Relaxed crystal structures

Ba2TiSiP4 (P-4m2), relaxed in r2SCAN:
{"group": "P-4m2", "cell": {"a": 3.803, "c": 13.412}, "sites": [["Ba", "2g", 0, 0.5, 0.2568], ["Ti", "1a", 0, 0, 0], ["Si", "1d", 0, 0, 0.5], ["P", "2g", 0, 0.5, 0.5993], ["P", "2g", 0, 0.5, 0.8919]]}

Ba2TiSiP4 (C2), relaxed in r2SCAN:
{"group": "C2", "cell": {"a": 7.108, "b": 11.545, "c": 5.555, "beta": 112.49}, "sites": [["Ba", "2a", 0, 0.355, 0], ["Ba", "2b", 0, 0.6379, 0.5], ["Ti", "2a", 0, -0.0085, 0], ["Si", "2b", 0, 0.0044, 0.5], ["P", "4c", 0.2035, 0.1081, 0.847], ["P", "4c", 0.1999, 0.8858, 0.3719]]}

Ba2TiSiP4 (Fddd), relaxed in r2SCAN:
{"group": "Fddd", "origin": 1, "cell": {"a": 5.558, "b": 13.21, "c": 22.895}, "sites": [["Ba", "16g", 0, 0, 0.3208], ["Ti", "8a", 0, 0, 0], ["Si", "8b", 0, 0, 0.5], ["P", "32h", 0.2648, 0.1, 0.0564]]}

Ba2TiSiP4 (C2/c), relaxed in r2SCAN:
{"group": "C2/c", "cell": {"a": 10.68, "b": 10.825, "c": 14.82, "beta": 101.3}, "sites": [["Ba", "8f", 0.4559, 0.198, 0.1111], ["Ba", "8f", 0.2097, 0.0483, 0.6132], ["Ti", "8f", 0.4, 0.1857, 0.8375], ["Si", "8f", 0.1435, 0.0671, 0.3396], ["P", "4e", 0, 0.9433, 0.25], ["P", "4e", 0, 0.453, 0.25], ["P", "8f", 0.222, 0.4292, 0.0738], ["P", "8f", 0.2535, 0.1922, 0.2614], ["P", "8f", 0.4546, 0.3185, 0.5665]]}

Ba2TiSiP4 (Fddd), relaxed in r2SCAN:
{"group": "Fddd", "origin": 1, "cell": {"a": 5.546, "b": 13.022, "c": 23.359}, "sites": [["Ba", "16g", 0, 0, 0.3206], ["Si", "8a", 0, 0, 0], ["Ti", "8b", 0, 0, 0.5], ["P", "32h", 0.2381, 0.1023, 0.0545]]}

Ba2TiSiP4 (Cmc21), relaxed in r2SCAN:
{"group": "Cmc2_1", "cell": {"a": 6.99, "b": 13.469, "c": 9.157}, "sites": [["Ba", "4a", 0, 0.0807, 0.045], ["Ba", "4a", 0, 0.4168, 0.9308], ["Ti", "4a", 0, 0.8026, 0.1233], ["Si", "4a", 0, 0.6925, 0.8574], ["P", "4a", 0, 0.8586, 0.8795], ["P", "4a", 0, 0.6313, 0.0889], ["P", "8b", 0.2537, 0.8804, 0.2476]]}

Ba2TiSiP4 (C2/m), relaxed in r2SCAN:
{"group": "C2/m", "cell": {"a": 21.342, "b": 6.575, "c": 6.25, "beta": 105.93}, "sites": [["Ba", "4i", 0.0575, 0.5, 0.303], ["Ba", "4i", 0.2664, 0, 0.8209], ["Ti", "4i", 0.0969, 0, 0.9608], ["Si", "4i", 0.1088, 0, 0.5215], ["P", "4i", 0.0264, 0, 0.2199], ["P", "4i", 0.1837, 0, 0.3175], ["P", "8j", 0.1221, 0.2724, 0.754]]}

Ba2TiSiP4 (C2), relaxed in r2SCAN:
{"group": "C2", "cell": {"a": 13.422, "b": 5.521, "c": 6.809, "beta": 121.67}, "sites": [["Ba", "4c", 0.3125, 0.03, 0.3457], ["Ti", "2a", 0, 0.2705, 0], ["Si", "2a", 0, 0.7756, 0], ["P", "4c", 0.0459, 1.0089, 0.3077], ["P", "4c", 0.1582, 0.5375, 0.1048]]}

Ba2TiSiP4 (I-42d), relaxed in r2SCAN:
{"group": "I-42d", "cell": {"a": 14.531, "c": 5.656}, "sites": [["Ba", "8d", 0.0389, 0.25, 0.125], ["Si", "4a", 0, 0, 0], ["Ti", "4b", 0, 0, 0.5], ["P", "16e", 0.0856, 0.0937, 0.759]]}

Ba2TiSiP4 (I-4), relaxed in r2SCAN:
{"group": "I-4", "cell": {"a": 7.14, "c": 8.341}, "sites": [["Ba", "2b", 0, 0, 0.5], ["Ba", "2d", 0, 0.5, 0.75], ["Ti", "2a", 0, 0, 0], ["Si", "2c", 0, 0.5, 0.25], ["P", "8g", 0.1464, 0.2623, 0.1225]]}

Ba2TiSiP4 (F222), relaxed in r2SCAN:
{"group": "F222", "cell": {"a": 5.815, "b": 12.682, "c": 23.115}, "sites": [["Ba", "8g", 0, 0, 0.3176], ["Ba", "8h", 0.25, 0.25, 0.9273], ["Ti", "4a", 0, 0, 0], ["Ti", "4b", 0, 0, 0.5], ["Si", "4c", 0.25, 0.25, 0.25], ["Si", "4d", 0.25, 0.25, 0.75], ["P", "16k", 0.2518, 0.102, 0.0576], ["P", "16k", -0.0028, 0.1558, 0.1962]]}

Ba2GeSiP4 (Fddd), relaxed in r2SCAN:
{"group": "Fddd", "origin": 1, "cell": {"a": 5.862, "b": 12.282, "c": 23.035}, "sites": [["Ba", "16g", 0, 0, 0.3161], ["Ge", "8a", 0, 0, 0], ["Si", "8b", 0, 0, 0.5], ["P", "32h", 0.2631, 0.0926, 0.0583]]}

Ba2GeSiP4 (Cmc21), relaxed in r2SCAN:
{"group": "Cmc2_1", "cell": {"a": 6.881, "b": 13.822, "c": 9.007}, "sites": [["Ba", "4a", 0, 0.0721, 0.045], ["Ba", "4a", 0, 0.4188, 0.92], ["Ge", "4a", 0, 0.8061, 0.1283], ["Si", "4a", 0, 0.6889, 0.8437], ["P", "4a", 0, 0.8494, 0.8748], ["P", "4a", 0, 0.6412, 0.0843], ["P", "8b", 0.2552, 0.8911, 0.2346]]}
